Relaxed structures from a DFT study of these cases:
- the reaction C3H9OSi* + H2 → C3H10OSi + H* at a full inhibitor layer of chlorotrimethylsilane (bound by SiMe3Cl + H* → SiC3H9* + HCl; 2.7 per nm²) on amorphous Al2O3 with 7.2 OH per nm²
- the reaction C3H9Si* + H2 → C3H10Si + H* at a full inhibitor layer of chlorotrimethylsilane (bound by SiMe3Cl + H* → SiC3H9* + HCl; 2.7 per nm²) on amorphous Al2O3 with 7.2 OH per nm²
- H2 adsorbed on a full inhibitor layer of chlorotrimethylsilane (bound by SiMe3Cl + H* → SiC3H9* + HCl; 2.7 per nm²) on amorphous Al2O3 with 7.2 OH per nm²

They can include metastable forms and reference structures, such as a clean host or a free molecule. Learned potentials proposed many of the starting structures, and made any amorphous part.

A slab (Al36C9H40O61Si3), relaxed in r2SCAN+rVV10 with the first 52 atoms held:
149
Lattice="10.3634 0 0 -0.0736 10.699 0 0 0 30" pbc="T T F"
H 0.559 4.656 6
H 9.607 0.713 6.199
H 5.632 10.403 6.731
O 0.467 5.129 6.829
O 9.748 10.666 6.761
H 9.216 6.821 7.071
O 5.081 10.394 7.52
H 5.85 3.325 7.611
H 1.074 0.032 7.696
O 8.667 6.339 7.703
O 9.895 2.857 7.856
O 7.309 9.059 7.923
O 7.394 1.112 8.008
O 5.21 2.731 8.013
O 2.407 3.369 8.13
Al 9.449 4.684 8.081
Al 1.776 5.05 8.104
O 2.843 6.349 8.106
Al 8.641 10.293 8.097
O 1.708 0.529 8.281
Al 1.059 2.227 8.485
Al 5.694 1.061 8.626
O 7.882 4.029 8.639
O 9.609 8.793 8.656
Al 8.473 2.212 8.85
Al 5.698 9.097 8.78
Al 8.071 7.672 8.858
O 3.776 9.044 9.201
Al 3.864 3.176 9.336
O 0.419 4.942 9.326
O 9.387 0.712 9.424
Al 3.141 7.388 9.432
O 4.031 1.361 9.509
O 6.329 7.542 9.528
Al 2.936 10.63 9.5
O 5.972 10.427 9.972
Al 6.879 4.149 10.114
O 0.801 2.328 10.245
O 5.134 4.168 10.174
Al 10.305 8.272 10.16
O 1.593 7.613 10.329
O 9.011 7.104 10.36
O 7.605 2.534 10.503
O 2.728 4.054 10.619
Al 0.226 0.58 10.739
O 4.096 6.629 10.674
Al 0.954 4.024 10.781
O 1.936 10.629 10.955
O 7.274 5.504 11.122
Al 5.875 6.843 11.183
O 9.971 9.604 11.252
Al 4.009 4.947 11.604
Al 5.889 10.115 11.637
Al 8.893 5.93 11.706
O 10.056 4.542 11.959
Al 8.016 1.816 12.089
Al 1.986 7.269 12.084
O 9.744 1.329 12.213
O 6.376 8.448 12.197
O 4.389 10.531 12.483
O 6.885 0.551 12.578
O 2.473 5.651 12.566
O 5.234 5.976 12.624
O 4.519 3.569 12.745
O 0.264 7.419 12.668
Al 2.553 10.397 12.686
Al 10.093 9.123 12.9
O 2.723 8.538 13.064
O 7.634 3.125 13.177
O 2.304 1.432 13.295
O 8.611 5.914 13.522
O 0.873 10.228 13.542
Al 0.396 1.208 13.718
Al 3.492 2.59 13.798
Al 6.009 3.345 13.762
Al 9.671 4.348 13.822
Al 7.064 8.507 13.88
Al 5.358 0.242 14.017
O 8.815 8.611 13.965
Al 2.266 5.358 14.31
Al 5.124 6.151 14.328
O 0.308 2.909 14.364
O 5.074 1.918 14.466
O 0.546 5.506 14.543
Al 9.956 7.033 14.463
H 1.249 3.247 14.669
O 2.643 3.742 14.776
O 6.49 7.147 14.816
O 6.617 9.996 14.792
O 9.367 0.935 14.916
O 6.037 4.717 14.907
O 3.484 6.585 14.866
Al 2.84 8.347 14.94
O 3.88 10 14.873
Al 7.636 5.618 15.106
O 0.98 8.045 15.189
O 8.639 4.112 15.355
Al 8.033 10.66 15.671
H 3.863 10.126 15.837
Al 9.129 2.488 15.892
O 8.856 6.725 15.95
H 1.964 0.615 15.963
H 0.808 8.343 16.091
H 1.486 1.06 16.328
H 8.575 7.569 16.359
O 7.588 1.515 16.487
O 3.018 8.614 16.695
H 4.475 1.556 16.809
O 8.504 9.401 16.779
O 10.091 2.475 17.299
H 4.106 5.641 17.308
H 2.808 3.092 17.403
H 6.061 4.099 17.382
H 4.989 10.69 17.434
H 1.949 4.614 17.53
C 4.994 1.065 17.634
H 5.342 6.874 17.611
H 8.93 9.646 17.602
H 0.946 6.612 17.777
Si 6.692 1.779 17.886
C 4.403 6.445 17.981
C 2.197 3.7 18.072
Si 3.132 7.815 18.108
C 6.646 3.612 18.165
H 7.651 4.042 18.174
H 4.385 1.177 18.535
Si 0.645 2.811 18.592
C 1.425 7.19 18.574
H 1.609 0.536 18.694
H 0.776 8.044 18.799
H 2.809 3.981 18.933
H 4.61 6.001 18.957
H 6.176 3.848 19.123
H 7.342 10.488 19.166
C 7.503 0.871 19.296
H 9.767 4.825 19.337
H 4.747 9.259 19.341
H 8.56 1.127 19.379
C 1.143 1.205 19.423
H 1.443 6.557 19.465
C 3.714 8.935 19.488
H 3.093 9.825 19.597
C 10.068 3.884 19.804
H 0.301 0.673 19.871
H 7.021 1.123 20.244
H 1.872 1.385 20.218
H 9.167 3.393 20.18
H 3.677 8.389 20.436
H 0.329 4.131 20.668

A slab (Al36C9H38O61Si3), relaxed in r2SCAN+rVV10 with the first 52 atoms held:
147
Lattice="10.3634 0 0 -0.0736 10.699 0 0 0 30" pbc="T T F"
H 0.559 4.656 6
H 9.607 0.713 6.199
H 5.632 10.403 6.731
O 0.467 5.129 6.829
O 9.748 10.666 6.761
H 9.216 6.821 7.071
O 5.081 10.394 7.52
H 5.85 3.325 7.611
H 1.074 0.032 7.696
O 8.667 6.339 7.703
O 9.895 2.857 7.856
O 7.309 9.059 7.923
O 7.394 1.112 8.008
O 5.21 2.731 8.013
O 2.407 3.369 8.13
Al 9.449 4.684 8.081
Al 1.776 5.05 8.104
O 2.843 6.349 8.106
Al 8.641 10.293 8.097
O 1.708 0.529 8.281
Al 1.059 2.227 8.485
Al 5.694 1.061 8.626
O 7.882 4.029 8.639
O 9.609 8.793 8.656
Al 8.473 2.212 8.85
Al 5.698 9.097 8.78
Al 8.071 7.672 8.858
O 3.776 9.044 9.201
Al 3.864 3.176 9.336
O 0.419 4.942 9.326
O 9.387 0.712 9.424
Al 3.141 7.388 9.432
O 4.031 1.361 9.509
O 6.329 7.542 9.528
Al 2.936 10.63 9.5
O 5.972 10.427 9.972
Al 6.879 4.149 10.114
O 0.801 2.328 10.245
O 5.134 4.168 10.174
Al 10.305 8.272 10.16
O 1.593 7.613 10.329
O 9.011 7.104 10.36
O 7.605 2.534 10.503
O 2.728 4.054 10.619
Al 0.226 0.58 10.739
O 4.096 6.629 10.674
Al 0.954 4.024 10.781
O 1.936 10.629 10.955
O 7.274 5.504 11.122
Al 5.875 6.843 11.183
O 9.971 9.604 11.252
Al 4.009 4.947 11.604
Al 5.889 10.117 11.638
Al 8.891 5.93 11.704
O 10.054 4.542 11.957
Al 8.013 1.816 12.087
Al 1.986 7.268 12.083
O 9.741 1.328 12.213
O 6.376 8.449 12.198
O 4.388 10.534 12.484
O 6.887 0.551 12.577
O 2.468 5.646 12.559
O 5.236 5.972 12.62
O 4.519 3.568 12.749
O 0.266 7.424 12.672
Al 2.552 10.395 12.696
Al 10.09 9.126 12.9
O 2.726 8.534 13.064
O 7.632 3.125 13.175
O 2.302 1.432 13.307
O 8.611 5.92 13.518
O 0.869 10.23 13.544
Al 0.388 1.209 13.717
Al 3.494 2.59 13.801
Al 6.01 3.343 13.766
Al 9.666 4.348 13.819
Al 7.064 8.511 13.882
Al 5.347 0.24 14.024
O 8.815 8.62 13.971
Al 2.264 5.354 14.303
Al 5.128 6.146 14.323
O 0.307 2.91 14.36
O 5.072 1.917 14.473
O 0.545 5.502 14.538
Al 9.963 7.034 14.461
H 1.247 3.251 14.659
O 2.642 3.74 14.782
O 6.488 7.148 14.814
O 6.611 10.001 14.794
O 9.367 0.945 14.929
O 6.039 4.716 14.909
O 3.488 6.567 14.853
Al 2.854 8.332 14.939
O 3.855 10.006 14.867
Al 7.637 5.625 15.103
O 0.995 8.037 15.193
O 8.634 4.118 15.348
Al 8.027 10.667 15.675
H 3.799 10.177 15.822
Al 9.118 2.504 15.905
O 8.859 6.731 15.943
H 2.133 1.113 16.011
H 0.838 8.26 16.119
H 8.582 7.573 16.358
O 7.594 1.522 16.503
H 0.938 0.001 16.681
O 3.091 8.526 16.686
O 8.511 9.408 16.778
C 1.731 0.707 16.947
H 4.472 1.662 16.933
H 2.515 3.876 17.218
H 2.526 0.136 17.423
H 5.098 0.06 17.404
O 10.032 2.578 17.353
H 6.19 4.151 17.413
H 4.129 5.623 17.387
H 0.988 6.359 17.647
C 5.034 1.116 17.691
H 8.802 9.642 17.66
Si 6.739 1.809 17.923
Si 1.05 2.067 18.034
H 5.313 6.806 17.963
C 4.32 6.382 18.148
Si 3.044 7.749 18.11
C 2.248 3.483 18.201
C 6.74 3.642 18.207
H 7.76 4.034 18.244
C 1.306 7.093 18.394
H 0.586 7.921 18.374
H 4.469 1.149 18.626
H 3.172 3.189 18.706
H 1.798 4.291 18.78
H 4.349 5.874 19.115
H 6.251 3.889 19.153
H 7.365 10.51 19.215
C 7.539 0.894 19.332
H 8.594 1.146 19.424
H 1.207 6.622 19.376
H 4.456 9.324 19.423
C 3.439 8.931 19.506
H 2.752 9.781 19.53
H 0.275 0.387 19.742
C 0.777 1.357 19.748
H 1.746 1.213 20.235
H 7.051 1.158 20.274
H 0.197 2.034 20.381
H 3.363 8.421 20.471

A slab (Al36C6H30O60Si2), relaxed in r2SCAN+rVV10 with the first 52 atoms held:
134
Lattice="10.3634 0 0 -0.0736 10.699 0 0 0 30" pbc="T T F"
H 0.559 4.656 6
H 9.607 0.713 6.199
H 5.632 10.403 6.731
O 0.467 5.129 6.829
O 9.748 10.666 6.761
H 9.216 6.821 7.071
O 5.081 10.394 7.52
H 5.85 3.325 7.611
H 1.074 0.032 7.696
O 8.667 6.339 7.703
O 9.895 2.857 7.856
O 7.309 9.059 7.923
O 7.394 1.112 8.008
O 5.21 2.731 8.013
O 2.407 3.369 8.13
Al 9.449 4.684 8.081
Al 1.776 5.05 8.104
O 2.843 6.349 8.106
Al 8.641 10.293 8.097
O 1.708 0.529 8.281
Al 1.059 2.227 8.485
Al 5.694 1.061 8.626
O 7.882 4.029 8.639
O 9.609 8.793 8.656
Al 8.473 2.212 8.85
Al 5.698 9.097 8.78
Al 8.071 7.672 8.858
O 3.776 9.044 9.201
Al 3.864 3.176 9.336
O 0.419 4.942 9.326
O 9.387 0.712 9.424
Al 3.141 7.388 9.432
O 4.031 1.361 9.509
O 6.329 7.542 9.528
Al 2.936 10.63 9.5
O 5.972 10.427 9.972
Al 6.879 4.149 10.114
O 0.801 2.328 10.245
O 5.134 4.168 10.174
Al 10.305 8.272 10.16
O 1.593 7.613 10.329
O 9.011 7.104 10.36
O 7.605 2.534 10.503
O 2.728 4.054 10.619
Al 0.226 0.58 10.739
O 4.096 6.629 10.674
Al 0.954 4.024 10.781
O 1.936 10.629 10.955
O 7.274 5.504 11.122
Al 5.875 6.843 11.183
O 9.971 9.604 11.252
Al 4.009 4.947 11.604
Al 8.889 5.928 11.726
Al 5.929 10.113 11.667
O 10.092 4.557 11.971
Al 1.946 7.226 12.04
Al 8.017 1.812 12.092
O 9.757 1.322 12.21
O 6.445 8.435 12.188
O 6.999 0.483 12.56
O 2.492 5.648 12.597
O 5.237 5.977 12.631
O 4.414 10.522 12.585
O 0.269 7.435 12.687
Al 2.54 10.389 12.65
O 4.497 3.574 12.774
O 2.739 8.548 12.851
Al 10.056 9.134 12.888
O 7.587 3.096 13.185
O 2.294 1.4 13.292
O 8.681 5.915 13.536
O 0.869 10.203 13.573
Al 0.36 1.215 13.727
Al 3.513 2.521 13.744
Al 6.001 3.378 13.807
Al 9.742 4.362 13.857
Al 7.072 8.517 13.917
O 8.851 8.638 14.028
H 4.796 8.132 14.148
Al 5.249 0.165 14.181
Al 2.301 5.329 14.331
Al 5.193 6.321 14.335
O 0.253 2.879 14.396
O 5.034 1.887 14.501
Al 10.067 7.069 14.521
O 0.612 5.526 14.588
Al 3.164 8.212 14.564
H 1.587 3.278 14.77
O 2.579 3.638 14.772
O 6.046 4.773 14.9
O 6.679 7.119 14.892
O 6.582 10.005 14.852
O 9.404 0.861 14.965
O 3.487 6.441 15.001
Al 7.708 5.625 15.119
H 1.045 9.036 15.107
O 3.669 9.965 15.058
O 1.32 8.104 15.178
O 8.67 4.132 15.361
H 3.178 10.445 15.743
Al 8.006 10.696 15.726
Al 9.236 2.51 15.825
O 8.999 6.735 15.982
H 2.193 1.169 16.104
H 8.662 7.564 16.375
O 7.632 1.599 16.479
H 1 10.691 16.821
O 8.406 9.441 16.859
C 1.847 0.732 17.048
H 4.513 1.753 17.003
H 2.656 3.891 17.24
O 10.101 2.551 17.323
H 6.15 4.259 17.298
H 5.177 0.168 17.458
H 2.68 0.242 17.556
H 8.968 9.639 17.609
C 5.111 1.223 17.745
Si 6.812 1.961 17.895
Si 1.101 2.129 18.073
C 6.742 3.807 18.096
H 7.747 4.239 18.085
C 2.275 3.574 18.212
H 4.586 1.268 18.702
H 1.747 4.423 18.655
H 3.132 3.346 18.85
H 6.276 4.065 19.051
H 7.683 0.083 19.26
C 7.648 1.172 19.355
H 8.662 1.547 19.472
H 0.261 0.526 19.812
C 0.838 1.453 19.798
H 1.813 1.238 20.246
H 7.094 1.402 20.27
H 0.334 2.171 20.449

A slab (Al36C9H40O61Si3), relaxed in r2SCAN+rVV10 with the first 52 atoms held:
149
Lattice="10.3634 0 0 -0.0736 10.699 0 0 0 30" pbc="T T F"
H 0.559 4.656 6
H 9.607 0.713 6.199
H 5.632 10.403 6.731
O 0.467 5.129 6.829
O 9.748 10.666 6.761
H 9.216 6.821 7.071
O 5.081 10.394 7.52
H 5.85 3.325 7.611
H 1.074 0.032 7.696
O 8.667 6.339 7.703
O 9.895 2.857 7.856
O 7.309 9.059 7.923
O 7.394 1.112 8.008
O 5.21 2.731 8.013
O 2.407 3.369 8.13
Al 9.449 4.684 8.081
Al 1.776 5.05 8.104
O 2.843 6.349 8.106
Al 8.641 10.293 8.097
O 1.708 0.529 8.281
Al 1.059 2.227 8.485
Al 5.694 1.061 8.626
O 7.882 4.029 8.639
O 9.609 8.793 8.656
Al 8.473 2.212 8.85
Al 5.698 9.097 8.78
Al 8.071 7.672 8.858
O 3.776 9.044 9.201
Al 3.864 3.176 9.336
O 0.419 4.942 9.326
O 9.387 0.712 9.424
Al 3.141 7.388 9.432
O 4.031 1.361 9.509
O 6.329 7.542 9.528
Al 2.936 10.63 9.5
O 5.972 10.427 9.972
Al 6.879 4.149 10.114
O 0.801 2.328 10.245
O 5.134 4.168 10.174
Al 10.305 8.272 10.16
O 1.593 7.613 10.329
O 9.011 7.104 10.36
O 7.605 2.534 10.503
O 2.728 4.054 10.619
Al 0.226 0.58 10.739
O 4.096 6.629 10.674
Al 0.954 4.024 10.781
O 1.936 10.629 10.955
O 7.274 5.504 11.122
Al 5.875 6.843 11.183
O 9.971 9.604 11.252
Al 4.009 4.947 11.604
Al 5.891 10.116 11.639
Al 8.892 5.931 11.706
O 10.055 4.543 11.957
Al 8.015 1.816 12.086
Al 1.985 7.268 12.084
O 9.743 1.331 12.207
O 6.376 8.446 12.196
O 4.39 10.529 12.488
O 6.891 0.549 12.577
O 2.471 5.648 12.563
O 5.234 5.973 12.623
O 4.52 3.566 12.745
O 0.262 7.419 12.668
Al 2.553 10.393 12.693
Al 10.091 9.123 12.9
O 2.723 8.535 13.066
O 7.634 3.125 13.174
O 2.304 1.428 13.311
O 8.609 5.915 13.521
O 0.872 10.227 13.54
Al 0.395 1.209 13.706
Al 3.494 2.59 13.801
Al 6.011 3.343 13.763
Al 9.667 4.348 13.819
Al 7.061 8.505 13.879
Al 5.348 0.238 14.028
O 8.812 8.616 13.967
Al 2.264 5.357 14.308
Al 5.124 6.148 14.328
O 0.308 2.909 14.352
O 5.074 1.918 14.469
O 0.544 5.505 14.54
Al 9.955 7.032 14.464
H 1.245 3.247 14.663
O 2.643 3.742 14.776
O 6.488 7.145 14.815
O 6.612 9.994 14.792
O 9.378 0.928 14.908
O 6.037 4.714 14.908
O 3.482 6.584 14.859
Al 2.838 8.344 14.943
O 3.85 10.016 14.877
Al 7.636 5.614 15.107
O 0.979 8.045 15.191
O 8.638 4.106 15.35
Al 8.046 10.647 15.661
H 3.811 10.161 15.837
Al 9.142 2.483 15.884
O 8.856 6.721 15.948
H 0.8 8.341 16.092
H 8.575 7.565 16.361
O 7.614 1.498 16.493
O 3.028 8.59 16.699
H 4.515 1.552 16.833
O 8.526 9.384 16.759
H 4.113 5.572 17.237
O 10.124 2.495 17.272
H 2.841 3.062 17.278
H 5.022 10.671 17.428
H 6.162 4.087 17.452
H 5.357 6.799 17.536
C 5.03 1.043 17.648
H 8.874 9.617 17.62
H 2.041 4.551 17.736
H 0.976 6.55 17.773
Si 6.735 1.739 17.907
C 4.42 6.37 17.913
C 2.296 3.55 18.087
Si 3.165 7.75 18.086
C 6.726 3.566 18.229
H 1.709 0.349 18.299
H 7.742 3.968 18.258
Si 0.748 2.62 18.545
H 4.423 1.142 18.551
C 1.463 7.12 18.57
H 0.817 7.971 18.811
H 2.972 3.661 18.939
H 4.639 5.916 18.883
H 8.202 6.929 18.858
H 7.537 7.222 19.02
C 1.233 0.902 19.116
H 6.252 3.794 19.187
H 7.333 10.407 19.157
C 7.544 0.785 19.29
H 4.832 9.143 19.296
H 8.612 0.996 19.354
H 0.38 0.313 19.464
H 1.497 6.479 19.455
C 3.801 8.828 19.475
H 9.97 4.545 19.595
H 3.195 9.723 19.62
H 1.948 0.95 19.942
C 10.259 3.545 19.932
H 7.096 1.05 20.252
H 9.357 3.041 20.284
H 3.792 8.263 20.412
H 0.562 3.669 20.79

A slab (Al36C9H40O61Si3), relaxed in r2SCAN+rVV10 with the first 52 atoms held:
149
Lattice="10.3634 0 0 -0.0736 10.699 0 0 0 30" pbc="T T F"
H 0.559 4.656 6
H 9.607 0.713 6.199
H 5.632 10.403 6.731
O 0.467 5.129 6.829
O 9.748 10.666 6.761
H 9.216 6.821 7.071
O 5.081 10.394 7.52
H 5.85 3.325 7.611
H 1.074 0.032 7.696
O 8.667 6.339 7.703
O 9.895 2.857 7.856
O 7.309 9.059 7.923
O 7.394 1.112 8.008
O 5.21 2.731 8.013
O 2.407 3.369 8.13
Al 9.449 4.684 8.081
Al 1.776 5.05 8.104
O 2.843 6.349 8.106
Al 8.641 10.293 8.097
O 1.708 0.529 8.281
Al 1.059 2.227 8.485
Al 5.694 1.061 8.626
O 7.882 4.029 8.639
O 9.609 8.793 8.656
Al 8.473 2.212 8.85
Al 5.698 9.097 8.78
Al 8.071 7.672 8.858
O 3.776 9.044 9.201
Al 3.864 3.176 9.336
O 0.419 4.942 9.326
O 9.387 0.712 9.424
Al 3.141 7.388 9.432
O 4.031 1.361 9.509
O 6.329 7.542 9.528
Al 2.936 10.63 9.5
O 5.972 10.427 9.972
Al 6.879 4.149 10.114
O 0.801 2.328 10.245
O 5.134 4.168 10.174
Al 10.305 8.272 10.16
O 1.593 7.613 10.329
O 9.011 7.104 10.36
O 7.605 2.534 10.503
O 2.728 4.054 10.619
Al 0.226 0.58 10.739
O 4.096 6.629 10.674
Al 0.954 4.024 10.781
O 1.936 10.629 10.955
O 7.274 5.504 11.122
Al 5.875 6.843 11.183
O 9.971 9.604 11.252
Al 4.009 4.947 11.604
Al 5.887 10.118 11.639
Al 8.892 5.93 11.705
O 10.053 4.54 11.956
Al 8.015 1.816 12.087
Al 1.986 7.268 12.083
O 9.742 1.327 12.215
O 6.375 8.45 12.2
O 4.388 10.533 12.49
O 6.886 0.552 12.577
O 2.469 5.646 12.559
O 5.235 5.972 12.619
O 4.521 3.564 12.747
O 0.265 7.42 12.668
Al 2.55 10.394 12.693
Al 10.091 9.123 12.899
O 2.725 8.535 13.064
O 7.637 3.125 13.176
O 2.306 1.427 13.313
O 8.609 5.916 13.518
O 0.868 10.228 13.542
Al 0.389 1.207 13.72
Al 3.498 2.587 13.803
Al 6.013 3.342 13.764
Al 9.662 4.344 13.818
Al 7.066 8.512 13.884
Al 5.352 0.237 14.029
O 8.817 8.613 13.968
Al 2.263 5.354 14.302
Al 5.128 6.147 14.322
O 0.31 2.911 14.358
O 5.076 1.916 14.476
O 0.543 5.5 14.536
Al 9.96 7.031 14.46
H 1.249 3.251 14.655
O 2.644 3.74 14.78
O 6.488 7.149 14.814
O 6.625 10.006 14.796
O 9.375 0.948 14.938
O 6.04 4.717 14.902
O 3.488 6.565 14.851
Al 2.854 8.329 14.94
O 3.883 9.981 14.881
Al 7.636 5.624 15.104
O 0.993 8.035 15.188
O 8.634 4.116 15.352
Al 8.035 10.671 15.686
H 3.854 10.126 15.842
Al 9.13 2.508 15.918
O 8.857 6.73 15.944
H 2.122 1.063 15.986
H 0.843 8.244 16.119
H 8.577 7.574 16.355
O 7.614 1.522 16.523
O 3.075 8.514 16.692
H 0.836 10.677 16.665
O 8.505 9.406 16.786
C 1.716 0.671 16.925
H 4.502 1.429 16.902
H 2.595 3.805 17.212
H 5.965 4.051 17.294
H 2.503 0.086 17.398
O 10.065 2.599 17.354
H 4.135 5.606 17.378
H 5.16 10.589 17.435
H 1.017 6.27 17.58
H 8.868 9.637 17.642
C 5.084 0.946 17.688
Si 6.719 1.796 17.921
H 5.309 6.813 17.926
Si 1.073 2.04 18.023
C 6.553 3.631 18.111
H 7.535 4.112 18.124
C 4.327 6.373 18.13
Si 3.023 7.71 18.101
C 2.324 3.41 18.194
C 1.303 6.996 18.346
H 0.551 7.794 18.342
H 4.495 0.969 18.607
H 3.239 3.068 18.682
H 1.918 4.23 18.789
H 6.051 3.885 19.047
H 4.382 5.872 19.1
H 1.212 6.495 19.314
H 7.604 10.663 19.305
C 7.573 1.049 19.393
H 8.559 1.487 19.541
H 9.578 4.248 19.506
C 3.362 8.873 19.527
H 4.377 9.274 19.487
H 2.667 9.716 19.54
H 0.21 0.394 19.718
C 0.793 1.318 19.729
H 9.432 4.605 20.142
H 1.762 1.084 20.179
H 6.981 1.241 20.292
H 0.291 2.023 20.395
H 3.254 8.346 20.479

A slab (Al36C9H38O61Si3), relaxed in r2SCAN+rVV10 with the first 52 atoms held:
147
Lattice="10.3634 0 0 -0.0736 10.699 0 0 0 30" pbc="T T F"
H 0.559 4.656 6
H 9.607 0.713 6.199
H 5.632 10.403 6.731
O 0.467 5.129 6.829
O 9.748 10.666 6.761
H 9.216 6.821 7.071
O 5.081 10.394 7.52
H 5.85 3.325 7.611
H 1.074 0.032 7.696
O 8.667 6.339 7.703
O 9.895 2.857 7.856
O 7.309 9.059 7.923
O 7.394 1.112 8.008
O 5.21 2.731 8.013
O 2.407 3.369 8.13
Al 9.449 4.684 8.081
Al 1.776 5.05 8.104
O 2.843 6.349 8.106
Al 8.641 10.293 8.097
O 1.708 0.529 8.281
Al 1.059 2.227 8.485
Al 5.694 1.061 8.626
O 7.882 4.029 8.639
O 9.609 8.793 8.656
Al 8.473 2.212 8.85
Al 5.698 9.097 8.78
Al 8.071 7.672 8.858
O 3.776 9.044 9.201
Al 3.864 3.176 9.336
O 0.419 4.942 9.326
O 9.387 0.712 9.424
Al 3.141 7.388 9.432
O 4.031 1.361 9.509
O 6.329 7.542 9.528
Al 2.936 10.63 9.5
O 5.972 10.427 9.972
Al 6.879 4.149 10.114
O 0.801 2.328 10.245
O 5.134 4.168 10.174
Al 10.305 8.272 10.16
O 1.593 7.613 10.329
O 9.011 7.104 10.36
O 7.605 2.534 10.503
O 2.728 4.054 10.619
Al 0.226 0.58 10.739
O 4.096 6.629 10.674
Al 0.954 4.024 10.781
O 1.936 10.629 10.955
O 7.274 5.504 11.122
Al 5.875 6.843 11.183
O 9.971 9.604 11.252
Al 4.009 4.947 11.604
Al 5.889 10.117 11.639
Al 8.892 5.931 11.705
O 10.053 4.541 11.957
Al 8.014 1.816 12.087
Al 1.985 7.268 12.083
O 9.741 1.328 12.214
O 6.376 8.449 12.199
O 4.388 10.532 12.487
O 6.887 0.551 12.576
O 2.468 5.646 12.558
O 5.236 5.972 12.62
O 4.519 3.567 12.748
O 0.264 7.422 12.67
Al 2.551 10.394 12.695
Al 10.09 9.125 12.9
O 2.724 8.534 13.065
O 7.634 3.125 13.175
O 2.304 1.43 13.308
O 8.61 5.918 13.519
O 0.868 10.229 13.543
Al 0.388 1.208 13.718
Al 3.495 2.589 13.801
Al 6.011 3.342 13.766
Al 9.664 4.346 13.819
Al 7.064 8.51 13.883
Al 5.347 0.238 14.026
O 8.815 8.617 13.97
Al 2.263 5.354 14.302
Al 5.128 6.146 14.323
O 0.309 2.91 14.36
O 5.073 1.916 14.473
O 0.544 5.501 14.536
Al 9.961 7.033 14.462
H 1.248 3.25 14.657
O 2.643 3.74 14.78
O 6.488 7.147 14.814
O 6.615 10.002 14.793
O 9.368 0.946 14.931
O 6.039 4.716 14.908
O 3.488 6.566 14.853
Al 2.853 8.331 14.94
O 3.864 9.997 14.873
Al 7.637 5.624 15.104
O 0.993 8.037 15.191
O 8.633 4.116 15.348
Al 8.028 10.668 15.678
H 3.816 10.158 15.83
Al 9.12 2.504 15.909
O 8.858 6.729 15.944
H 2.137 1.109 16.003
H 0.836 8.262 16.117
H 8.58 7.571 16.359
O 7.597 1.521 16.507
H 0.938 0.001 16.672
O 3.084 8.521 16.689
O 8.507 9.406 16.779
C 1.734 0.705 16.938
H 4.482 1.602 16.921
H 2.519 3.87 17.214
H 5.131 0.015 17.415
H 2.527 0.13 17.413
O 10.037 2.576 17.355
H 6.149 4.131 17.393
H 4.11 5.614 17.387
H 0.976 6.364 17.648
C 5.046 1.073 17.69
H 8.807 9.642 17.659
Si 6.736 1.802 17.925
H 5.303 6.797 17.946
Si 1.056 2.061 18.031
C 4.311 6.375 18.142
Si 3.037 7.743 18.112
C 2.26 3.473 18.197
C 6.702 3.637 18.195
H 7.715 4.046 18.235
C 1.3 7.089 18.4
H 0.58 7.918 18.394
H 4.472 1.107 18.619
H 3.187 3.172 18.69
H 1.821 4.282 18.785
H 6.203 3.882 19.135
H 4.351 5.872 19.111
H 7.432 10.534 19.231
C 7.554 0.922 19.344
H 8.596 1.221 19.448
H 1.207 6.607 19.377
H 4.45 9.312 19.436
C 3.433 8.92 19.512
H 2.746 9.769 19.537
H 0.276 0.374 19.727
C 0.789 1.339 19.74
H 1.76 1.179 20.218
H 7.041 1.167 20.278
H 0.221 2.013 20.385
H 3.352 8.405 20.474
